Relaxed structures from a DFT study of a Se vacancy near the interface of amorphous HfO2 on monolayer WSe2

They can include metastable forms and reference structures, such as a clean host or a free molecule. Learned potentials proposed many of the starting structures, and made any amorphous part.

A periodic cell (H16Hf100O208Se63W32, charge -2), relaxed in HSE06+D3(BJ):
419
Lattice="13.1978 11.4296 0 -13.1978 11.4296 0 0 0 20.1295" pbc="T T T"
Se -2.881 3.533 1.546
Se -4.569 6.426 1.518
Se -4.527 12.133 1.538
Se -6.2 14.99 1.527
Se -2.791 15.005 1.538
Se 6.957 14.969 1.519
Se 5.231 17.841 1.543
Se 0.384 3.539 1.588
Se 3.65 3.516 1.606
Se -1.242 6.398 1.571
Se 2.024 6.411 1.605
Se 5.311 6.41 1.557
Se 10.369 9.218 1.622
Se -9.615 9.291 1.623
Se -6.21 9.295 1.55
Se -2.89 9.278 1.563
Se 0.384 9.264 1.599
Se 3.638 9.303 1.618
Se 7.027 9.278 1.576
Se -11.205 12.09 1.631
Se -7.895 12.139 1.591
Se -1.247 12.125 1.601
Se 1.992 12.118 1.624
Se 5.301 12.138 1.594
Se 8.663 12.103 1.553
Se 11.949 12.114 1.616
Se 0.306 15.002 1.584
Se 3.608 14.955 1.598
Se -4.383 17.857 1.596
Se 1.836 17.82 1.67
Se 0.279 20.621 1.673
W -6.243 5.466 3.143
W -1.272 2.604 3.245
W 0.371 5.445 3.241
W 3.675 5.444 3.224
W -2.92 5.451 3.18
W -7.899 8.339 3.176
W -4.564 8.325 3.182
W -1.271 8.298 3.229
W 5.328 8.338 3.193
W 8.678 8.373 3.241
W -6.194 11.198 3.195
W -2.91 11.171 3.225
W 6.993 11.191 3.211
W -4.526 14.048 3.171
W 8.634 14.035 3.172
W -7.851 14.052 3.218
W 5.312 14.054 3.215
W -2.645 16.844 3.229
W -6.18 16.899 3.161
W 3.616 16.869 3.22
W 2.011 2.58 3.264
W 2.025 8.315 3.26
W -12.835 11.159 3.302
W -9.53 11.176 3.273
W 0.367 11.153 3.275
W 3.662 11.184 3.269
W 10.287 11.178 3.255
W -1.268 14.007 3.275
W 1.983 14.022 3.265
W 0.147 16.823 3.301
W 1.975 19.755 3.293
W -1.323 19.719 3.412
Se -4.594 6.403 4.8
Se 5.37 6.417 4.802
Se -6.223 9.275 4.824
Se -4.558 12.159 4.849
Se -6.155 15.018 4.804
Se 7.001 15.015 4.804
Se -4.481 17.81 4.792
Se 5.308 17.85 4.788
Se 3.68 3.546 4.877
Se -2.949 3.57 4.852
Se 0.363 3.558 4.907
Se -1.299 6.392 4.878
Se 2.024 6.393 4.879
Se 0.364 9.237 4.912
Se -9.51 9.251 4.902
Se -2.934 9.256 4.869
Se 3.699 9.26 4.897
Se 6.978 9.279 4.862
Se -11.17 12.12 4.937
Se -1.289 12.1 4.922
Se 2.014 12.119 4.927
Se 11.911 12.147 4.92
Se -7.82 12.158 4.883
Se 5.36 12.164 4.886
Se 8.624 12.165 4.864
Se -2.937 15.006 4.882
Se 0.359 14.981 4.945
Se 3.648 14.985 4.872
Se 1.942 17.79 4.871
Se 10.245 9.323 4.969
Se 0.369 20.704 4.978
Se -1.287 17.862 5.074
H 2.924 5.811 7.035
H -7.328 6.604 7.023
H 5.884 6.641 7.032
H 2.959 17.313 6.961
H -4.721 7.05 7.29
O -7.743 14.867 7.26
O 5.43 14.857 7.263
H -4.707 18.535 7.278
H 0.372 0.36 7.543
H 0.375 11.771 7.532
O 3.553 6.106 7.704
O 0.139 10.851 7.72
O 3.545 17.534 7.697
O 0.134 22.301 7.74
O 0.955 2.077 7.772
O -2.241 2.537 7.803
O 0.96 13.513 7.777
O -2.205 13.915 7.84
O -7.032 6.275 7.882
O 6.16 6.31 7.897
O -4.801 7.718 7.98
O 8.411 7.737 8.004
Hf 5.954 13.146 8.064
Hf -7.225 13.16 8.075
O -10.388 9.403 8.209
O 2.824 9.37 8.201
O -9.162 12.4 8.286
O 4.023 12.38 8.277
O 7.957 12.775 8.438
O -0.117 5.019 8.509
O -5.221 12.78 8.457
O -0.092 16.47 8.518
Hf -0.513 3.136 8.606
O 1.043 7.661 8.553
Hf -0.496 14.599 8.609
O 1.049 19.097 8.566
Hf 5.005 4.71 8.713
Hf 4.987 16.13 8.723
O -1.263 8.619 8.906
O 6.026 11.135 8.935
O -7.159 11.155 8.928
O -1.254 20.062 8.93
O -2.523 6.376 9.023
O -2.508 17.817 9.049
O 3.184 3.793 9.132
Hf 2.992 7.51 9.115
Hf 0.649 9.637 9.111
Hf -10.795 13.322 9.088
Hf 2.405 13.316 9.084
Hf 3.01 18.958 9.092
Hf 0.67 21.077 9.108
O 3.17 15.233 9.179
Hf -3.193 8.237 9.296
O 5.01 8.516 9.347
O -8.166 8.56 9.287
Hf -9.108 10.491 9.284
Hf 4.076 10.469 9.284
Hf 9.909 13.455 9.318
Hf -3.182 19.677 9.323
Hf -3.274 13.441 9.353
Hf -6.378 7.47 9.461
Hf 6.842 7.482 9.486
Hf -0.464 6.677 9.556
O -4.422 15.164 9.623
O 8.761 15.167 9.599
Hf -0.453 18.122 9.571
O -3.336 11.204 9.724
O 9.857 11.23 9.688
O -7.361 14.343 9.687
O 5.809 14.309 9.688
O -5.091 9.183 9.836
O -11.079 11.406 9.839
O 2.108 11.394 9.808
O 8.124 9.198 9.875
Hf -5.389 11.216 9.872
Hf 7.797 11.228 9.877
O -1.402 1.336 10.168
O 0.856 2.928 10.222
O 4.071 6.026 10.216
O 0.825 14.312 10.235
O -6.713 16.925 10.193
O 6.501 16.864 10.193
O 4.161 17.57 10.165
O -1.915 3.622 10.331
O -1.478 12.747 10.307
O -1.896 15.058 10.323
Hf -3.284 5.169 10.585
O 1.642 6.236 10.611
O 2.25 9.036 10.626
Hf -3.267 16.606 10.603
O 1.68 17.639 10.621
O 2.256 20.46 10.639
O -4.406 7.019 10.704
O -4.388 18.463 10.735
O -0.154 10.566 10.919
O -0.154 21.99 10.924
Hf 2.383 4.354 10.998
Hf -5.897 14.743 11.031
Hf 7.278 14.754 11.015
Hf 2.321 15.741 11.029
O -4.831 12.867 11.093
O 8.355 12.874 11.07
O 3.174 13.533 11.126
O -9.996 13.578 11.12
O -0.079 8.007 11.192
O -2.713 8.967 11.207
O -0.061 19.424 11.209
O -2.699 20.421 11.237
O -8.872 10.756 11.344
O 4.302 10.754 11.348
Hf 11.162 11.137 11.272
O -1.639 6.062 11.383
Hf -2.052 11.084 11.356
O -1.629 17.49 11.412
O -6.802 7.837 11.556
O 6.393 7.843 11.593
O -6.114 10.484 11.688
O 7.071 10.493 11.7
Hf -0.545 2.643 11.774
Hf 1.679 10.981 11.83
Hf -0.591 14.032 11.81
Hf 5.229 6.067 11.9
Hf -11.53 10.941 11.854
Hf 5.239 17.496 11.888
O -4.368 4.336 12.104
Hf 1.718 7.727 12.125
Hf -4.738 8.729 12.055
Hf 8.462 8.766 12.09
O -4.36 15.784 12.118
Hf 1.745 19.133 12.137
O -6.924 13.322 12.291
O 6.285 13.328 12.311
O 0.89 4.21 12.382
O 3.764 4.688 12.397
Hf -8.825 12.698 12.414
Hf 4.383 12.694 12.42
O 0.843 15.601 12.393
O 3.755 16.132 12.355
O 3.818 7.801 12.469
O -6.868 15.867 12.528
O 6.31 15.852 12.543
O 3.845 19.232 12.471
Hf -7.896 9.358 12.604
Hf 5.283 9.364 12.614
O 11.222 12.71 12.609
O 0.735 1.215 12.658
Hf -1.495 7.629 12.657
O 0.744 12.643 12.653
Hf -1.483 19.07 12.676
O -1.943 12.632 12.774
O -3.824 10.648 12.883
O 9.363 10.647 12.906
Hf -5.568 11.943 13.12
Hf 7.638 11.941 13.144
O 1.35 9.48 13.167
O 1.378 20.866 13.185
O -1.402 3.688 13.322
O -10.267 11.585 13.334
O 2.935 11.589 13.342
O -1.48 15.116 13.31
O -3.45 8.021 13.491
O 0.448 18.409 13.55
O 0.446 7.039 13.571
O -7.598 11.282 13.62
O 5.588 11.281 13.625
O -3.449 19.508 13.558
O -6.024 8.909 13.685
O 7.147 8.939 13.722
O -1.286 9.491 13.68
O -4.649 13.681 13.782
O 8.591 13.659 13.79
O -1.219 20.865 13.773
Hf 7.858 15.631 13.931
Hf -5.347 15.66 13.936
O -9.517 13.887 13.982
O 3.679 13.902 13.966
Hf 0.034 5.015 14.127
O -5.199 6.196 14.113
O -1.751 6.169 14.144
O 5.235 6.303 14.075
Hf -0.042 16.431 14.106
O -5.221 17.655 14.146
O 5.275 17.738 14.057
Hf -2.635 2.37 14.214
O -1.792 17.619 14.163
Hf -2.687 13.811 14.272
Hf 4.287 4.337 14.426
Hf 4.322 15.774 14.402
Hf -11.339 12.945 14.459
Hf 1.864 12.963 14.454
O 2.7 5.574 14.612
O -8.338 8.984 14.628
O 4.803 8.995 14.64
O 2.763 17.013 14.606
O 0.668 3.099 14.842
Hf -2.958 10.02 14.78
Hf 10.292 9.95 14.803
O 0.621 14.502 14.819
O -3.597 4.229 15.136
Hf -6.527 7.531 15.093
Hf 6.62 7.548 15.106
Hf 0.338 9.41 15.066
O -5.514 11.356 15.105
O 7.65 11.448 15.14
O 10.52 11.986 15.112
O -6.956 15.286 15.074
O 6.262 15.286 15.091
Hf -3.434 6.473 15.157
O -3.6 15.681 15.157
Hf -3.463 17.911 15.213
Hf 0.39 20.762 15.154
Hf 3.495 7.276 15.261
O -3.002 12.064 15.308
Hf 3.563 18.709 15.262
O -11.987 11.24 15.45
O 1.221 11.24 15.44
Hf -7.564 10.729 15.57
Hf 5.603 10.757 15.584
O 2.044 8.571 15.767
O 2.216 20.084 15.773
O -3.027 8.339 15.93
O -1.272 10.319 16.018
O -2.982 19.72 16.028
O -1.717 2.597 16.093
O -1.731 14.005 16.122
O -0.081 16.562 16.11
O -0.049 5.166 16.151
O -1.236 21.592 16.192
O -5.216 6.844 16.45
O -7.952 7.093 16.423
O 5.176 7.108 16.424
O 2.277 2.071 16.472
O 4.229 3.958 16.526
O 7.929 6.915 16.477
O 2.261 13.513 16.462
O 4.231 15.384 16.51
O -6.504 9.363 16.609
O 6.622 9.397 16.651
O -7.119 12.56 16.653
O 6.036 12.564 16.708
O -0.03 19.274 16.658
O -0.316 8.012 16.823
O -9.171 11.083 16.813
O 3.987 11.096 16.822
Hf 0.226 3.202 16.905
Hf -4.9 12.196 16.939
O -5.073 14.27 16.869
O 8.1 14.283 16.909
Hf 0.21 14.634 16.89
O 9.555 10.634 16.965
Hf 8.223 12.2 17.022
O -2.972 5.804 17.069
O 2.938 6.585 17.081
Hf 11.406 11.988 17.053
Hf -7.005 14.803 17.068
Hf 6.177 14.836 17.096
O 3.012 18.004 17.081
Hf -3.123 3.701 17.248
O -3.586 10.591 17.163
Hf -1.823 11.993 17.151
O -3.091 17.246 17.152
Hf -3.116 15.148 17.311
Hf -11.257 11.567 17.406
Hf 1.921 11.592 17.408
O 0.065 1.171 17.581
O 0.062 12.61 17.598
Hf 1.657 7.998 17.828
Hf -2.401 8.895 17.795
Hf -0.76 17.604 17.841
Hf 1.752 19.421 17.825
Hf -0.838 6.098 17.895
O 9.941 13.067 17.916
Hf -2.602 20.412 17.904
O -3.249 13.098 18.01
O -6.76 16.569 18.018
Hf 3.203 3.099 18.08
Hf 3.189 14.571 18.073
O -1.3 15.563 18.136
O 6.46 16.571 18.057
O -1.31 4.075 18.159
Hf 4.699 6.463 18.239
Hf -5.018 6.439 18.339
O 1.375 9.948 18.284
O 1.399 15.214 18.335
Hf -5.077 17.833 18.346
Hf 4.763 17.91 18.253
O 1.398 21.357 18.261
O 1.41 3.749 18.364
Hf -8.114 11.927 18.434
O -5.885 11.482 18.547
Hf 5.031 11.955 18.464
O -4.321 8.376 18.604
Hf -6.107 9.436 18.574
Hf 6.95 9.411 18.637
O 7.278 11.457 18.614
O 8.786 8.402 18.671
O -1.462 10.527 18.702
O -7.979 14.004 18.65
O 5.194 14.024 18.673
O 11.491 10.658 18.771
O -10.084 12.551 18.781
O 3.078 12.587 18.782
O -1.833 18.93 18.836
O -4.183 4.579 18.922
O 0.781 6.607 18.869
O -1.946 7.382 18.911
O -6.708 7.494 18.918
O 6.408 7.465 18.936
O 3.562 8.062 18.941
H -0.522 10.409 18.917
O 0.828 18.04 18.857
O 3.655 19.512 18.946
O -4.249 15.976 18.956
O 3.605 4.95 19.137
O 3.628 16.402 19.136
H -9.046 8.912 19.173
H 4.031 8.895 19.191
O -7.93 10.086 19.159
O 5.163 10.102 19.19
H -0.84 21.987 19.181
H 2.688 5.256 19.253
H 2.725 16.736 19.281
H 8.512 15.446 19.518
H -4.733 15.412 19.568
